Relaxed structures: Pna21 CdP2(010) on Pca21 ZrO2(100)

1 cell of CdP2(010) on 2 of ZrO2(100), with [001] along [001]; the film is strained by +2.1% and −1.6% in the plane and −0.3% along its normal. The learned potential PET-MAD placed the film on the substrate, for up to three pairs of terminations. DFT then relaxed up to 6 Å on each side of the interface, with the rest of the substrate held and the rest of the film rigid, and the same atoms of each slab alone.

The interface (14 Cd, 56 O, 28 P and 28 Zr atoms), relaxed in r2SCAN+rVV10:
126
Lattice="0 5.0854 0 -10.1283 0 0 0 0 53.76" pbc="T T F"
O -10.102 3.837 7.307
O -5.038 3.837 7.307
O -7.619 1.144 7.489
O -2.555 1.144 7.489
Zr -8.912 2.555 8.257
Zr -3.848 2.555 8.257
Zr -6.298 5.036 8.413
Zr -1.234 5.036 8.413
O -7.389 3.485 9.112
O -2.325 3.485 9.112
O -10.031 1.267 9.368
O -4.967 1.267 9.368
O -10.017 3.8 9.905
O -4.953 3.8 9.905
O -7.363 0.863 10.234
O -2.299 0.863 10.234
Zr -6.277 2.543 10.853
Zr -1.213 2.543 10.853
Zr -8.939 5.065 11.141
Zr -3.875 5.065 11.141
O -7.923 3.311 11.736
O -2.859 3.311 11.736
O -5.242 1.264 12.155
O -0.178 1.264 12.155
O -5.248 3.803 12.476
O -0.184 3.803 12.476
O -7.954 0.709 12.947
O -2.889 0.709 12.947
Zr -8.949 2.551 13.483
Zr -3.885 2.551 13.483
Zr -6.244 0.008 13.808
Zr -1.179 0.008 13.808
O -7.239 3.252 14.344
O -2.175 3.252 14.344
O -9.934 1.272 14.871
O -4.869 1.272 14.871
O -9.934 3.814 15.056
O -4.869 3.814 15.056
O -7.239 0.709 15.583
O -2.175 0.709 15.583
Zr -6.244 2.551 16.119
Zr -1.179 2.551 16.119
Zr -8.949 0.008 16.444
Zr -3.885 0.008 16.444
O -7.954 3.252 16.98
O -2.889 3.252 16.98
O -5.259 1.272 17.507
O -0.195 1.272 17.507
O -5.259 3.814 17.692
O -0.195 3.814 17.692
O -7.954 0.709 18.219
O -2.889 0.709 18.219
Zr -8.949 2.551 18.755
Zr -3.885 2.551 18.755
Zr -6.244 0.008 19.079
Zr -1.179 0.008 19.079
O -7.239 3.252 19.616
O -2.175 3.252 19.616
O -9.949 1.275 20.101
O -4.872 1.252 20.087
O -9.95 3.827 20.429
O -4.902 3.8 20.416
O -7.286 0.787 20.815
O -2.185 0.735 20.854
Zr -6.268 2.509 21.424
Zr -1.201 2.534 21.418
Zr -8.954 0.063 21.736
Zr -3.841 5.047 21.717
O -2.825 3.296 22.295
O -7.807 3.486 22.335
O -5.141 1.26 22.645
O -0.121 1.355 22.707
O -5.138 3.817 23.242
O -0.08 3.942 23.256
O -7.775 1.028 23.399
O -2.77 0.806 23.509
Zr -3.848 2.426 24.15
Zr -8.844 2.602 24.116
Zr -6.302 0.039 24.296
Zr -1.228 0.064 24.462
O -2.306 3.45 24.975
O -7.6 3.781 25.101
O -5.195 1.365 25.232
O -10.005 1.388 25.303
Cd -1.142 2.441 26.844
P -2.757 0.529 27.248
P -1.335 4.349 28.382
P -3.888 1.823 28.631
Cd -9.252 4.876 29.537
P -2.556 3.19 29.779
P -7.416 3.159 29.873
Cd -4.173 0.037 30.541
P -8.805 1.813 30.985
P -6.401 4.254 31.474
Cd -1.034 2.473 31.778
P -7.662 0.705 32.464
P -2.671 0.7 32.645
Cd -6.057 2.505 33.363
P -1.357 4.286 33.59
P -3.769 1.738 34.205
Cd -9.194 5.038 34.43
P -2.483 3.278 35.127
P -7.549 3.273 35.359
Cd -4.134 5.037 36.057
P -8.838 1.737 36.283
P -6.424 4.282 36.897
Cd -0.997 2.509 37.122
P -7.697 0.73 37.823
P -2.631 0.73 38.05
Cd -6.057 2.505 38.751
P -1.357 4.286 38.978
P -3.769 1.738 39.593
Cd -9.194 5.038 39.818
P -2.483 3.278 40.515
P -7.595 3.244 40.707
Cd -4.116 5.027 41.429
P -8.843 1.708 41.705
P -6.451 4.332 42.194
Cd -0.969 2.57 42.574
P -7.82 0.616 43.292
P -2.574 0.664 43.383
Cd -5.969 2.327 43.674
P -1.218 4.345 44.452
P -3.761 1.822 44.812
P -2.246 3.072 45.896
Cd -3.809 4.933 46.334

The strained slab of Pna21 CdP2(010) alone (14 Cd and 28 P atoms), relaxed in r2SCAN+rVV10:
42
Lattice="0 5.0854 0 -10.1283 0 0 0 0 33.6" pbc="T T F"
Cd -1.385 2.362 7.111
P -2.91 0.47 7.457
P -1.389 4.353 8.572
P -3.942 1.763 8.9
Cd -9.289 4.831 9.739
P -2.553 3.167 9.993
P -7.448 3.119 10.078
Cd -4.182 5.069 10.791
P -8.826 1.767 11.193
P -6.427 4.208 11.679
Cd -1.041 2.441 11.989
P -7.678 0.664 12.671
P -2.677 0.67 12.857
Cd -6.072 2.468 13.573
P -1.372 4.249 13.8
P -3.785 1.701 14.415
Cd -9.209 5.001 14.64
P -2.498 3.241 15.336
P -7.564 3.236 15.569
Cd -4.15 5 16.267
P -8.853 1.7 16.493
P -6.439 4.246 17.107
Cd -1.012 2.472 17.331
P -7.712 0.693 18.033
P -2.646 0.693 18.26
Cd -6.072 2.468 18.961
P -1.372 4.249 19.188
P -3.785 1.701 19.803
Cd -9.209 5.001 20.028
P -2.498 3.241 20.725
P -7.61 3.207 20.917
Cd -4.131 4.99 21.639
P -8.859 1.671 21.915
P -6.467 4.295 22.404
Cd -0.985 2.533 22.783
P -7.836 0.58 23.502
P -2.589 0.628 23.592
Cd -5.984 2.29 23.884
P -1.233 4.309 24.662
P -3.776 1.786 25.022
P -2.261 3.035 26.106
Cd -3.824 4.896 26.544
